Relaxed crystal structures

Ag2Al2TeS3 (C2), relaxed in HSE06:
{"group": "C2", "cell": {"a": 12.061, "b": 5.832, "c": 6.031, "beta": 117.43}, "sites": [["Ag", "4c", 0.1371, 0, 0.8681], ["Al", "4c", 0.1323, 0.5416, 0.3982], ["Te", "2a", 0, 0.303, 0], ["S", "2b", 0, 0.7394, 0.5], ["S", "4c", 0.2497, 0.2848, 0.6984]]}

AlGeTe3 (P-31m), relaxed in HSE06:
{"group": "P-31m", "cell": {"a": 6.931, "c": 7.779}, "sites": [["Al", "2c", "1/3", "2/3", 0], ["Ge", "2e", 0, 0, 0.1532], ["Te", "6k", 0.3627, 0, 0.2263]]}
